Relaxed surfaces of Ca2O3 (P2/c)

Miller indices refer to the conventional cell with roughly a = 5.5 Å, b = 3.5 Å, c = 6.9 Å, beta = 93.2°. A slab's termination, or an adsorbate's site, needn't be the most stable one. Unless it was free, the lattice is the bulk crystal's, which may come from another functional.

A (100) slab (12 Ca and 18 O atoms), relaxed in r2SCAN+rVV10 with the first 10 atoms held:
30
Lattice="3.4322 0 0 0 6.8025 0 0 0 29.9586" pbc="T T F"
O 0.321 0.279 13.241
O 3.111 3.68 13.241
Ca 2.001 1.717 13.853
Ca 1.431 5.118 13.853
O 0.321 3.154 14.465
O 3.111 6.556 14.465
Ca 0 0.024 16.718
O 1.727 1.725 16.718
Ca 0 3.425 16.718
O 1.706 5.126 16.718
O 0.303 0.258 7.423
O 3.129 3.659 7.423
Ca 1.959 1.715 8.235
Ca 1.473 5.116 8.235
O 0.233 3.224 8.743
O 3.2 6.626 8.743
Ca 3.424 0.003 10.985
O 1.731 1.706 10.977
Ca 0.008 3.404 10.985
O 1.702 5.108 10.977
O 0.329 0.303 18.975
O 3.103 3.704 18.975
Ca 2.002 1.733 19.594
Ca 1.43 5.135 19.594
O 0.32 3.17 20.189
O 3.113 6.571 20.189
O 1.724 1.724 22.283
O 1.709 5.125 22.283
Ca 0.024 0.04 22.396
Ca 3.409 3.441 22.396
